Relaxed surfaces of TiCu4S4 (I-42m)

Miller indices refer to the conventional cell with roughly a = 5.5 Å, c = 10.7 Å. A slab's termination, or an adsorbate's site, needn't be the most stable one. Unless it was free, the lattice is the bulk crystal's, which may come from another functional.

A (001) slab (12 Cu, 12 S and 3 Ti atoms), relaxed in r2SCAN:
27
Lattice="5.414 0 0 0 5.414 0 0 0 30.3455" pbc="T T F"
S 4.01 1.404 8.535
S 1.404 4.01 8.535
Cu 0 0 9.604
Cu 2.707 0 9.844
Cu 0 2.707 9.844
Ti 2.707 2.707 9.852
S 1.398 1.398 11.237
S 4.016 4.016 11.237
Cu 0 0 12.434
Cu 2.707 2.707 12.656
S 4.094 1.32 13.85
S 1.32 4.094 13.85
Ti 0 0 15.173
Cu 2.707 0 15.173
Cu 0 2.707 15.173
S 1.32 1.32 16.495
S 4.094 4.094 16.495
Cu 2.707 2.707 17.69
Cu 0 0 17.912
S 4.016 1.398 19.109
S 1.398 4.016 19.109
Cu 2.707 0 20.501
Cu 0 2.707 20.501
Ti 2.707 2.707 20.493
Cu 0 0 20.741
S 1.404 1.404 21.811
S 4.01 4.01 21.811
